Relaxed structures from a DFT study of an adatom of F on free-standing monolayer GaS

They can include metastable forms and reference structures, such as a clean host or a free molecule. Learned potentials proposed many of the starting structures, and made any amorphous part.

A slab (FGa72S72, net moment 1 μB), relaxed in HSE06:
145
Lattice="21.5908 0 0 -10.7954 18.6982 0 0 0 21" pbc="T T F"
S 0 2.106 7.04
S 3.597 2.077 7.05
S 7.196 2.079 7.036
S 10.795 2.077 7.034
S 14.395 2.079 7.037
S 17.994 2.077 7.049
S 5.399 5.193 7.036
S 8.997 5.194 7.032
S 12.594 5.194 7.032
S 16.192 5.193 7.036
S -3.598 8.312 7.032
S 0 8.309 7.037
S 3.598 8.312 7.032
S 7.197 8.31 7.034
S 10.795 8.31 7.032
S 14.394 8.311 7.033
S -5.397 11.426 7.032
S -1.799 11.427 7.036
S 1.799 11.427 7.036
S 5.396 11.426 7.032
S 8.998 11.426 7.036
S 12.593 11.426 7.036
S -3.6 14.544 7.037
S 0 14.543 7.036
S 3.6 14.544 7.037
S 10.795 14.545 7.049
S -8.972 17.645 7.04
S 8.971 17.645 7.039
S -1.798 17.659 7.032
S 1.798 17.659 7.032
S -1.802 5.192 7.051
S 1.802 5.192 7.051
S -7.2 14.542 7.051
S 7.199 14.541 7.051
S -5.398 17.662 7.051
S 5.398 17.663 7.051
Ga 0 -0.001 8.067
Ga 3.602 0.002 8.119
Ga 7.205 0.002 8.104
Ga 10.795 -0.001 8.099
Ga 14.386 0.003 8.104
Ga 17.989 0.002 8.118
Ga 1.803 3.119 8.119
Ga 5.401 3.118 8.106
Ga 8.998 3.118 8.1
Ga 12.593 3.118 8.1
Ga 16.19 3.118 8.107
Ga 19.788 3.119 8.119
Ga 0 6.236 8.11
Ga 3.605 6.239 8.104
Ga 7.199 6.233 8.1
Ga 10.795 6.233 8.098
Ga 14.391 6.233 8.1
Ga 17.986 6.239 8.104
Ga -5.397 9.35 8.099
Ga -1.8 9.349 8.102
Ga 1.8 9.349 8.102
Ga 5.397 9.349 8.099
Ga 8.997 9.347 8.1
Ga 12.594 9.347 8.1
Ga -3.599 12.465 8.102
Ga 0 12.466 8.102
Ga 3.599 12.465 8.102
Ga 7.195 12.457 8.104
Ga 10.795 12.462 8.106
Ga 14.396 12.457 8.104
Ga -5.395 15.58 8.111
Ga -1.799 15.582 8.102
Ga 1.8 15.582 8.102
Ga 5.395 15.58 8.111
Ga 8.996 15.577 8.118
Ga 12.594 15.577 8.118
Ga 3.605 0.026 10.579
Ga 7.207 0.001 10.563
Ga 10.795 -0.001 10.561
Ga 14.383 0.001 10.563
Ga 17.986 0.025 10.578
Ga 1.824 3.109 10.579
Ga 5.41 3.123 10.569
Ga 8.999 3.119 10.561
Ga 12.592 3.119 10.561
Ga 16.181 3.123 10.569
Ga 19.766 3.109 10.579
Ga -3.605 6.242 10.563
Ga 0 6.234 10.57
Ga 3.604 6.242 10.563
Ga 7.2 6.234 10.561
Ga 10.795 6.233 10.56
Ga 14.39 6.234 10.561
Ga -5.397 9.35 10.561
Ga -1.799 9.349 10.564
Ga 1.799 9.349 10.564
Ga 5.397 9.35 10.561
Ga 8.996 9.345 10.561
Ga 12.594 9.345 10.561
Ga -7.192 12.456 10.563
Ga -3.598 12.466 10.564
Ga 0 12.466 10.562
Ga 3.599 12.465 10.564
Ga 7.192 12.456 10.563
Ga 10.795 12.451 10.569
Ga -5.397 15.582 10.57
Ga -1.799 15.582 10.564
Ga 1.799 15.582 10.564
Ga 5.397 15.582 10.57
Ga 9.015 15.563 10.578
Ga 12.576 15.563 10.579
S 7.204 2.079 11.63
S 10.796 2.077 11.626
S 14.387 2.079 11.63
S -1.811 5.204 11.625
S 1.811 5.204 11.625
S 5.403 5.199 11.63
S 8.998 5.195 11.627
S 12.593 5.195 11.627
S 16.188 5.2 11.63
S -3.6 8.315 11.63
S 0 8.313 11.631
S 3.6 8.315 11.63
S 7.197 8.31 11.626
S 10.795 8.308 11.627
S 14.394 8.31 11.626
S -5.395 11.423 11.63
S -1.799 11.427 11.627
S 1.799 11.427 11.627
S 5.395 11.423 11.63
S 8.994 11.42 11.63
S 12.597 11.42 11.63
S -7.194 14.528 11.625
S -3.597 14.542 11.631
S 0 14.543 11.627
S 3.597 14.542 11.631
S 7.194 14.528 11.624
S -5.384 17.665 11.625
S -1.794 17.659 11.63
S 1.794 17.659 11.63
S 5.384 17.665 11.625
S 3.614 2.087 11.655
S 17.977 2.086 11.655
S -0.001 2.241 11.74
S 10.795 14.525 11.655
S -8.855 17.577 11.74
S 8.855 17.578 11.739
Ga -0.001 -0.001 12.211
F 0 -0.002 13.968

A slab (FGa72S72, charge -1), relaxed in r2SCAN+rVV10:
145
Lattice="21.4627 0 0 -10.7314 18.5873 0 0 0 21" pbc="T T F"
S 0.001 2.03 7.088
S 3.564 2.057 7.115
S 7.147 2.067 7.082
S 10.731 2.066 7.077
S 14.315 2.068 7.078
S 17.901 2.058 7.112
S -1.789 5.157 7.097
S 1.791 5.156 7.099
S 5.364 5.156 7.081
S 8.942 5.163 7.076
S 12.52 5.163 7.075
S 16.099 5.157 7.078
S -3.577 8.261 7.07
S 0 8.261 7.071
S 3.578 8.26 7.07
S 7.155 8.261 7.077
S 10.732 8.263 7.076
S 14.308 8.262 7.077
S -5.367 11.361 7.073
S -1.79 11.359 7.072
S 1.789 11.359 7.071
S 5.367 11.36 7.07
S 8.949 11.365 7.081
S 12.515 11.365 7.083
S -7.16 14.459 7.101
S -3.578 14.458 7.075
S 0 14.459 7.072
S 3.578 14.458 7.07
S 7.162 14.459 7.098
S 10.733 14.473 7.115
S -8.973 17.573 7.093
S -5.37 17.559 7.101
S -1.79 17.556 7.073
S 1.789 17.556 7.07
S 5.371 17.56 7.097
S 8.974 17.572 7.085
Ga 14.313 0 8.15
Ga 8.937 3.095 8.15
Ga 12.526 3.095 8.148
Ga -3.573 6.193 8.15
Ga 7.149 6.192 8.149
Ga 10.731 6.196 8.147
Ga 14.315 6.193 8.147
Ga -5.362 9.296 8.145
Ga -1.787 9.291 8.144
Ga 1.788 9.291 8.143
Ga 5.362 9.296 8.144
Ga 8.943 9.301 8.15
Ga 12.52 9.301 8.15
Ga -3.579 12.395 8.146
Ga 0 12.392 8.143
Ga 3.58 12.395 8.144
Ga -1.792 15.491 8.146
Ga 1.792 15.491 8.144
Ga 0 18.583 8.145
Ga 7.149 -0.001 8.155
Ga -1.726 3.062 8.153
Ga 1.728 3.061 8.156
Ga 5.347 3.088 8.164
Ga 16.116 3.088 8.159
Ga 0 6.192 8.154
Ga 3.574 6.192 8.152
Ga -7.155 12.397 8.155
Ga 7.156 12.396 8.152
Ga 10.732 12.413 8.164
Ga -5.37 15.492 8.158
Ga 5.37 15.492 8.153
Ga -8.943 15.56 8.158
Ga 8.945 15.562 8.154
Ga -7.215 18.554 8.157
Ga 7.218 18.553 8.152
Ga 21.459 0 8.65
Ga 3.552 0.006 10.6
Ga 7.159 -0.001 10.588
Ga 14.305 0 10.583
Ga 17.914 0.005 10.595
Ga 1.779 3.072 10.599
Ga 5.36 3.095 10.599
Ga 8.94 3.097 10.587
Ga 12.524 3.097 10.585
Ga 16.103 3.095 10.595
Ga 19.685 3.072 10.596
Ga -3.577 6.199 10.583
Ga 0 6.194 10.589
Ga 3.578 6.2 10.585
Ga 7.151 6.194 10.586
Ga 10.732 6.196 10.584
Ga 14.312 6.194 10.584
Ga -5.361 9.296 10.582
Ga -1.787 9.292 10.582
Ga 1.788 9.292 10.581
Ga 5.362 9.296 10.581
Ga 8.943 9.298 10.587
Ga 12.52 9.298 10.587
Ga -7.151 12.389 10.588
Ga -3.578 12.394 10.584
Ga 0 12.392 10.579
Ga 3.579 12.394 10.582
Ga 7.152 12.389 10.585
Ga 10.731 12.399 10.6
Ga -5.367 15.491 10.594
Ga -1.79 15.49 10.584
Ga 1.792 15.49 10.582
Ga 5.368 15.491 10.588
Ga 8.961 15.512 10.597
Ga 12.503 15.51 10.6
Ga 0.001 18.584 10.582
S 3.579 2.067 11.685
S 7.159 2.066 11.667
S 10.732 2.065 11.655
S 14.305 2.066 11.664
S 17.884 2.066 11.68
S -1.8 5.175 11.652
S 1.8 5.175 11.653
S 5.368 5.168 11.667
S 8.944 5.165 11.659
S 12.52 5.164 11.657
S 16.096 5.167 11.664
S -3.577 8.267 11.659
S 0 8.267 11.66
S 3.578 8.268 11.659
S 7.153 8.262 11.655
S 10.732 8.26 11.659
S 14.311 8.261 11.655
S -5.36 11.355 11.661
S -1.786 11.359 11.653
S 1.788 11.36 11.652
S 5.361 11.356 11.659
S 8.94 11.356 11.667
S 12.522 11.356 11.668
S -7.149 14.441 11.657
S 7.15 14.442 11.652
S -3.571 14.454 11.663
S 0.001 14.456 11.653
S 3.573 14.454 11.66
S 10.731 14.456 11.684
S -5.349 17.559 11.657
S -1.782 17.553 11.661
S 1.784 17.553 11.659
S 5.351 17.56 11.65
S 0 2.272 11.865
S -8.764 17.452 11.864
S 8.763 17.452 11.865
Ga -0.001 0 12.153
F -10.73 18.583 13.93

A slab (FGa72S72, charge -1), relaxed in HSE06:
145
Lattice="21.5908 0 0 -10.7954 18.6982 0 0 0 21" pbc="T T F"
S 0.001 2.061 7.04
S -9.008 17.667 7.039
S 9.009 17.666 7.038
S 3.588 2.071 7.094
S 7.194 2.079 7.071
S 10.796 2.077 7.073
S 14.398 2.079 7.07
S 18.004 2.071 7.09
S -1.802 5.195 7.082
S 1.803 5.194 7.083
S 5.397 5.19 7.071
S 8.996 5.194 7.071
S 12.595 5.194 7.071
S 16.194 5.19 7.07
S -3.598 8.312 7.065
S 0 8.314 7.065
S 3.599 8.312 7.066
S 7.197 8.31 7.073
S 10.796 8.31 7.071
S 14.394 8.311 7.072
S -5.396 11.426 7.067
S -1.799 11.427 7.07
S 1.799 11.427 7.07
S 5.396 11.425 7.066
S 9 11.429 7.071
S 12.592 11.429 7.071
S -7.197 14.539 7.083
S -3.596 14.541 7.067
S 0 14.543 7.07
S 3.595 14.541 7.065
S 7.198 14.539 7.083
S 10.796 14.555 7.092
S -5.394 17.662 7.083
S -1.797 17.659 7.066
S 1.798 17.659 7.066
S 5.395 17.662 7.082
Ga 7.194 -0.001 8.134
Ga 14.398 -0.002 8.134
Ga -1.734 3.08 8.115
Ga 1.734 3.081 8.117
Ga 5.38 3.106 8.139
Ga 8.991 3.114 8.135
Ga 12.601 3.113 8.135
Ga 16.212 3.106 8.136
Ga -3.595 6.23 8.133
Ga 0 6.229 8.133
Ga 3.596 6.23 8.134
Ga 7.192 6.229 8.135
Ga 10.796 6.233 8.135
Ga 14.4 6.229 8.134
Ga -1.798 9.346 8.133
Ga 1.798 9.346 8.133
Ga -5.393 9.351 8.133
Ga 5.394 9.351 8.133
Ga 8.997 9.355 8.135
Ga 12.595 9.355 8.135
Ga -7.197 12.469 8.135
Ga -3.6 12.467 8.133
Ga 0 12.465 8.134
Ga 3.6 12.467 8.133
Ga 7.197 12.469 8.134
Ga 10.796 12.486 8.138
Ga -5.401 15.584 8.133
Ga -1.802 15.582 8.133
Ga 1.802 15.582 8.133
Ga 5.401 15.583 8.133
Ga -8.994 15.656 8.115
Ga 8.995 15.656 8.115
Ga -7.26 18.659 8.115
Ga 0 18.694 8.133
Ga 7.262 18.66 8.114
Ga -10.795 18.696 8.601
Ga 3.567 0.007 10.584
Ga 7.199 -0.001 10.591
Ga 14.393 -0.002 10.591
Ga 18.024 0.006 10.583
Ga 1.789 3.086 10.586
Ga 5.394 3.114 10.597
Ga 8.993 3.114 10.596
Ga 12.599 3.114 10.595
Ga 16.198 3.114 10.595
Ga 19.802 3.086 10.584
Ga -3.597 6.235 10.59
Ga 0 6.229 10.592
Ga 3.598 6.235 10.591
Ga 7.193 6.231 10.596
Ga 10.796 6.233 10.595
Ga 14.398 6.231 10.595
Ga -1.797 9.347 10.595
Ga 1.798 9.347 10.595
Ga -5.394 9.351 10.594
Ga 5.394 9.351 10.594
Ga 8.996 9.353 10.596
Ga 12.595 9.353 10.596
Ga -7.195 12.465 10.592
Ga -3.6 12.468 10.595
Ga 0 12.466 10.594
Ga 3.6 12.468 10.595
Ga 7.195 12.463 10.591
Ga 10.796 12.471 10.597
Ga -5.402 15.584 10.592
Ga -1.802 15.582 10.595
Ga 1.802 15.582 10.595
Ga 5.401 15.584 10.592
Ga 9.016 15.605 10.584
Ga 12.573 15.606 10.584
Ga 0 18.694 10.594
S -1.808 5.198 11.643
S 1.808 5.198 11.643
S -7.199 14.534 11.644
S 7.198 14.533 11.642
S -5.391 17.666 11.643
S 5.39 17.665 11.643
S 3.599 2.078 11.665
S 7.199 2.078 11.663
S 10.796 2.077 11.658
S 14.394 2.077 11.662
S 17.992 2.077 11.663
S 5.398 5.195 11.663
S 8.997 5.194 11.66
S 12.595 5.194 11.66
S 16.193 5.195 11.661
S -3.599 8.313 11.661
S 0 8.312 11.662
S 3.599 8.313 11.662
S 7.196 8.311 11.658
S 10.796 8.31 11.66
S 14.395 8.311 11.657
S -5.395 11.424 11.662
S -1.799 11.427 11.658
S 1.799 11.427 11.658
S 5.395 11.424 11.662
S 8.996 11.426 11.662
S 12.596 11.426 11.663
S -3.597 14.542 11.661
S 0 14.543 11.658
S 3.597 14.542 11.661
S 10.795 14.543 11.664
S -1.796 17.659 11.662
S 1.797 17.658 11.661
S -0.001 2.274 11.846
S -8.828 17.563 11.844
S 8.827 17.561 11.844
Ga -0.002 0.001 12.188
F 21.583 0.004 13.962

A slab (FGa72S72, charge -2, net moment 1 μB), relaxed in r2SCAN+rVV10:
145
Lattice="21.4627 0 0 -10.7314 18.5873 0 0 0 21" pbc="T T F"
S -8.969 17.571 7.049
S 0.001 2.037 7.052
S 3.566 2.061 7.096
S 7.15 2.067 7.063
S 10.732 2.067 7.069
S 14.314 2.067 7.065
S 17.898 2.06 7.099
S -1.791 5.161 7.084
S 1.792 5.162 7.085
S 5.364 5.16 7.065
S 8.945 5.165 7.062
S 12.519 5.165 7.063
S 16.1 5.16 7.065
S -3.576 8.259 7.058
S 0.001 8.264 7.066
S 3.578 8.26 7.06
S 7.155 8.262 7.07
S 10.732 8.26 7.061
S 14.309 8.261 7.069
S -5.366 11.359 7.055
S -1.786 11.36 7.062
S 1.788 11.36 7.064
S 5.368 11.36 7.059
S 8.945 11.363 7.063
S 12.518 11.363 7.061
S -7.157 14.455 7.077
S -3.574 14.456 7.061
S 0.002 14.456 7.062
S 3.576 14.456 7.064
S 7.159 14.456 7.082
S 10.731 14.471 7.094
S -5.365 17.56 7.078
S -1.789 17.557 7.056
S 1.791 17.557 7.058
S 5.367 17.56 7.083
S 8.969 17.571 7.051
Ga 7.152 0 8.137
Ga 14.312 0.001 8.14
Ga -1.721 3.063 8.133
Ga 1.723 3.063 8.133
Ga 5.356 3.093 8.146
Ga 8.932 3.101 8.14
Ga 12.531 3.101 8.141
Ga 16.108 3.093 8.148
Ga -3.575 6.194 8.14
Ga 0 6.191 8.145
Ga 3.576 6.194 8.141
Ga 7.151 6.186 8.141
Ga 10.732 6.197 8.137
Ga 14.313 6.186 8.141
Ga -5.356 9.3 8.137
Ga -1.794 9.294 8.14
Ga 1.796 9.294 8.141
Ga 5.357 9.3 8.139
Ga 8.95 9.303 8.14
Ga 12.513 9.303 8.139
Ga -7.154 12.395 8.135
Ga -3.58 12.386 8.137
Ga 0.001 12.392 8.137
Ga 3.581 12.387 8.14
Ga 7.156 12.395 8.139
Ga 10.732 12.405 8.144
Ga -5.37 15.493 8.138
Ga -1.784 15.496 8.137
Ga 1.786 15.496 8.139
Ga 5.372 15.494 8.143
Ga -8.939 15.565 8.127
Ga 8.941 15.565 8.131
Ga -7.217 18.548 8.128
Ga 7.219 18.548 8.132
Ga 0.001 18.577 8.137
Ga 0.001 0.001 8.609
Ga 3.549 0.001 10.568
Ga 7.159 0 10.572
Ga 14.306 0.001 10.575
Ga 17.917 0.001 10.573
Ga -1.772 3.072 10.575
Ga 1.773 3.072 10.575
Ga 5.369 3.1 10.578
Ga 8.934 3.102 10.573
Ga 12.53 3.102 10.573
Ga 16.095 3.1 10.58
Ga -3.578 6.2 10.576
Ga 0 6.189 10.577
Ga 3.58 6.2 10.576
Ga 7.153 6.187 10.574
Ga 10.732 6.197 10.577
Ga 14.311 6.187 10.573
Ga -5.354 9.301 10.57
Ga -1.794 9.295 10.573
Ga 1.795 9.295 10.574
Ga 5.356 9.301 10.572
Ga 8.951 9.301 10.572
Ga 12.513 9.301 10.571
Ga -7.151 12.389 10.571
Ga -3.579 12.386 10.57
Ga 0 12.393 10.576
Ga 3.58 12.387 10.573
Ga 7.153 12.39 10.574
Ga 10.732 12.39 10.576
Ga -8.956 15.515 10.567
Ga -5.371 15.494 10.57
Ga -1.784 15.495 10.571
Ga 1.786 15.495 10.572
Ga 5.373 15.494 10.575
Ga 8.959 15.518 10.572
Ga 0.001 18.576 10.57
S 10.732 2.064 11.641
S -1.8 5.171 11.639
S 1.801 5.17 11.638
S 7.154 8.263 11.641
S 14.31 8.263 11.64
S -1.787 11.361 11.648
S 1.788 11.361 11.649
S -7.153 14.444 11.632
S 7.156 14.445 11.636
S -3.574 14.456 11.645
S 0 14.457 11.648
S 3.575 14.456 11.649
S -5.353 17.561 11.633
S 5.355 17.562 11.637
S 3.579 2.064 11.656
S 7.157 2.065 11.654
S 14.306 2.066 11.656
S 17.885 2.067 11.657
S 5.368 5.166 11.656
S 8.946 5.165 11.652
S 12.518 5.166 11.651
S 16.096 5.167 11.656
S -3.578 8.265 11.654
S 0 8.266 11.65
S 3.579 8.264 11.655
S 10.732 8.26 11.651
S -5.364 11.358 11.651
S 5.366 11.358 11.654
S 8.943 11.358 11.654
S 12.523 11.358 11.652
S 10.734 14.458 11.654
S -1.785 17.555 11.652
S 1.786 17.556 11.653
S 0.001 2.266 11.848
S -8.765 17.453 11.84
S 8.771 17.456 11.846
Ga 0.005 -0.002 12.165
F -10.718 18.581 13.951

A slab (FGa72S72, charge -2, net moment 1 μB), relaxed in r2SCAN+rVV10:
145
Lattice="21.4627 0 0 -10.7314 18.5873 0 0 0 21" pbc="T T F"
S 8.971 17.567 7.047
S 0.001 2.031 7.052
S 3.566 2.056 7.097
S 7.149 2.063 7.063
S 10.731 2.063 7.067
S 14.314 2.063 7.06
S 17.897 2.057 7.094
S -1.791 5.158 7.083
S 1.792 5.156 7.084
S 5.363 5.156 7.064
S 8.944 5.161 7.06
S 12.519 5.161 7.06
S 16.1 5.156 7.062
S -3.577 8.256 7.057
S 0 8.26 7.064
S 3.577 8.255 7.056
S 7.154 8.257 7.066
S 10.732 8.255 7.058
S 14.309 8.258 7.067
S -5.367 11.356 7.055
S -1.787 11.355 7.062
S 1.786 11.355 7.06
S 5.367 11.355 7.053
S 8.945 11.358 7.058
S 12.518 11.359 7.059
S -7.158 14.452 7.078
S -3.575 14.452 7.061
S -0.001 14.451 7.06
S 3.574 14.451 7.057
S 7.158 14.452 7.074
S 10.732 14.466 7.09
S -8.97 17.567 7.051
S -5.367 17.556 7.08
S -1.791 17.553 7.055
S 1.79 17.552 7.053
S 5.366 17.556 7.076
Ga -1.723 3.059 8.131
Ga 1.723 3.059 8.133
Ga 5.356 3.089 8.146
Ga 8.932 3.097 8.138
Ga 12.532 3.096 8.137
Ga 16.107 3.089 8.144
Ga -3.575 6.19 8.139
Ga 0.001 6.186 8.144
Ga 3.575 6.19 8.139
Ga 7.151 6.182 8.139
Ga 10.731 6.192 8.134
Ga 14.313 6.182 8.138
Ga -5.356 9.295 8.136
Ga -1.794 9.289 8.139
Ga 1.796 9.29 8.138
Ga 5.356 9.296 8.135
Ga 8.95 9.298 8.136
Ga 12.513 9.298 8.137
Ga -7.156 12.391 8.135
Ga -3.58 12.383 8.137
Ga 0 12.388 8.134
Ga 3.581 12.382 8.134
Ga 7.155 12.391 8.132
Ga 10.731 12.399 8.141
Ga -5.37 15.489 8.139
Ga -1.785 15.491 8.136
Ga 1.786 15.491 8.134
Ga 5.371 15.488 8.135
Ga -8.941 15.56 8.127
Ga 8.941 15.56 8.124
Ga -7.217 18.545 8.13
Ga 7.218 18.544 8.126
Ga -3.581 18.584 8.137
Ga 0.001 18.573 8.134
Ga 3.581 18.583 8.133
Ga 10.73 18.583 8.607
Ga -1.773 3.068 10.572
Ga 1.773 3.068 10.574
Ga 5.369 3.096 10.578
Ga 8.934 3.098 10.571
Ga 12.53 3.097 10.569
Ga 16.095 3.096 10.576
Ga -3.579 6.196 10.574
Ga 0.001 6.185 10.576
Ga 3.579 6.196 10.575
Ga 7.153 6.183 10.571
Ga 10.732 6.192 10.574
Ga 14.311 6.183 10.571
Ga -5.355 9.296 10.569
Ga -1.794 9.29 10.572
Ga 1.796 9.291 10.572
Ga 5.355 9.297 10.567
Ga 8.951 9.296 10.568
Ga 12.512 9.297 10.569
Ga -7.152 12.385 10.571
Ga -3.579 12.382 10.571
Ga 0 12.388 10.574
Ga 3.58 12.382 10.567
Ga 7.152 12.385 10.568
Ga 10.731 12.385 10.573
Ga -5.372 15.489 10.571
Ga -1.785 15.491 10.569
Ga 1.785 15.491 10.567
Ga 5.372 15.488 10.566
Ga 8.958 15.512 10.566
Ga 12.503 15.512 10.568
Ga -7.183 18.584 10.571
Ga -3.573 18.584 10.572
Ga 0.001 18.571 10.567
Ga 3.574 18.583 10.569
Ga 7.186 18.584 10.567
S 10.732 2.06 11.638
S -1.8 5.166 11.636
S 1.801 5.167 11.638
S 8.946 5.161 11.649
S 12.518 5.161 11.648
S 0 8.262 11.649
S 7.153 8.259 11.638
S 10.731 8.255 11.648
S 14.309 8.259 11.638
S -1.787 11.357 11.646
S 1.788 11.357 11.646
S 5.365 11.354 11.648
S 8.941 11.354 11.649
S -7.155 14.44 11.632
S 7.154 14.44 11.629
S -3.574 14.452 11.646
S 0.001 14.452 11.644
S 3.574 14.452 11.643
S -5.353 17.557 11.634
S -1.785 17.551 11.65
S 1.787 17.551 11.648
S 5.354 17.557 11.629
S 3.578 2.062 11.657
S 7.158 2.061 11.654
S 14.306 2.06 11.652
S 17.884 2.061 11.653
S 5.368 5.163 11.655
S 16.096 5.162 11.654
S -3.579 8.26 11.653
S 3.58 8.261 11.652
S -5.365 11.354 11.651
S 12.521 11.354 11.651
S 10.73 14.452 11.651
S -0.001 2.262 11.846
S -8.769 17.449 11.841
S 8.768 17.449 11.839
Ga 10.73 18.581 12.167
F 10.727 18.578 13.953

A slab (FGa72S72, net moment 1 μB), relaxed in r2SCAN+rVV10:
145
Lattice="21.4627 0 0 -10.7314 18.5873 0 0 0 21" pbc="T T F"
S 0.067 2.05 8.143
S 17.818 2.051 8.143
S 3.59 2.062 8.22
S 7.16 2.064 8.203
S 10.726 2.064 8.203
S 14.296 2.062 8.22
S -1.789 5.185 8.21
S 1.8 5.169 8.205
S 5.371 5.164 8.205
S 8.943 5.164 8.208
S 12.515 5.164 8.206
S 16.086 5.169 8.205
S -3.579 8.259 8.205
S 0.002 8.259 8.205
S 3.582 8.265 8.207
S 7.156 8.264 8.207
S 10.729 8.264 8.207
S 14.304 8.265 8.207
S -5.364 11.355 8.206
S -1.788 11.353 8.208
S 1.787 11.355 8.206
S 5.367 11.362 8.206
S 8.943 11.365 8.209
S 12.518 11.361 8.206
S -7.149 14.45 8.213
S 3.572 14.45 8.213
S -3.574 14.451 8.206
S -0.002 14.451 8.206
S 7.151 14.463 8.207
S 10.735 14.463 8.207
S -8.913 17.536 8.159
S 5.336 17.535 8.159
S -5.357 17.551 8.21
S -1.788 17.55 8.206
S 1.78 17.551 8.21
S 8.943 17.576 8.259
Ga 19.674 3.019 9.089
Ga 7.159 -0.001 9.281
Ga 10.727 -0.001 9.282
Ga 1.801 3.105 9.279
Ga 5.379 3.099 9.282
Ga 8.943 3.098 9.281
Ga 12.507 3.099 9.282
Ga 16.085 3.106 9.28
Ga 0.017 6.199 9.282
Ga 3.589 6.202 9.281
Ga 7.157 6.199 9.281
Ga 10.729 6.199 9.281
Ga 14.297 6.201 9.281
Ga 17.868 6.199 9.282
Ga -1.788 9.29 9.281
Ga 1.791 9.294 9.281
Ga 5.37 9.299 9.282
Ga 8.943 9.3 9.282
Ga 12.516 9.299 9.282
Ga 16.095 9.294 9.281
Ga -7.153 12.386 9.282
Ga -3.577 12.388 9.281
Ga 0 12.388 9.281
Ga 3.576 12.387 9.282
Ga 7.153 12.4 9.282
Ga 10.732 12.4 9.282
Ga -8.937 15.499 9.278
Ga -5.361 15.485 9.282
Ga -1.788 15.486 9.281
Ga 1.784 15.485 9.282
Ga 5.359 15.499 9.278
Ga 8.943 15.49 9.284
Ga -10.675 18.579 9.285
Ga -7.157 18.569 9.278
Ga 3.58 18.57 9.278
Ga 7.098 18.579 9.284
F 19.674 1.51 10.502
Ga 7.159 -0.001 11.718
Ga 10.727 -0.001 11.718
Ga 1.802 3.105 11.719
Ga 5.379 3.099 11.717
Ga 8.943 3.098 11.719
Ga 12.507 3.099 11.717
Ga 16.085 3.105 11.719
Ga 0.017 6.199 11.714
Ga 3.589 6.202 11.718
Ga 7.157 6.199 11.719
Ga 10.729 6.2 11.719
Ga 14.297 6.201 11.719
Ga 17.868 6.199 11.715
Ga -1.788 9.29 11.718
Ga 1.791 9.293 11.719
Ga 5.37 9.299 11.719
Ga 8.943 9.3 11.719
Ga 12.516 9.299 11.719
Ga 16.095 9.293 11.719
Ga -7.153 12.386 11.718
Ga -3.577 12.388 11.719
Ga 0 12.388 11.719
Ga 3.576 12.386 11.718
Ga 7.153 12.4 11.719
Ga 10.732 12.399 11.719
Ga -8.936 15.498 11.722
Ga -5.361 15.485 11.718
Ga -1.789 15.485 11.719
Ga 1.784 15.485 11.719
Ga 5.359 15.499 11.723
Ga 8.943 15.489 11.716
Ga -10.675 18.578 11.716
Ga -7.157 18.569 11.721
Ga 3.58 18.569 11.722
Ga 7.098 18.578 11.715
Ga 19.675 3.014 11.91
S 8.943 17.577 12.742
S 3.59 2.062 12.779
S 7.16 2.064 12.796
S 10.726 2.064 12.797
S 14.296 2.062 12.779
S -1.788 5.182 12.784
S 1.799 5.169 12.793
S 5.371 5.164 12.794
S 8.943 5.164 12.793
S 12.515 5.164 12.794
S 16.087 5.169 12.794
S -3.578 8.258 12.793
S 0.001 8.258 12.793
S 3.581 8.264 12.793
S 7.156 8.264 12.794
S 10.73 8.264 12.794
S 14.305 8.264 12.793
S -5.364 11.354 12.795
S -1.788 11.353 12.792
S 1.787 11.354 12.795
S 5.367 11.361 12.795
S 8.943 11.365 12.792
S 12.519 11.361 12.795
S -7.149 14.45 12.788
S 3.572 14.45 12.788
S -3.574 14.451 12.794
S -0.003 14.451 12.795
S 7.151 14.463 12.793
S 10.735 14.463 12.793
S -8.912 17.535 12.841
S 5.336 17.536 12.842
S -5.357 17.551 12.79
S -1.789 17.55 12.794
S 1.78 17.551 12.79
S 0.069 2.05 12.857
S 17.817 2.049 12.857
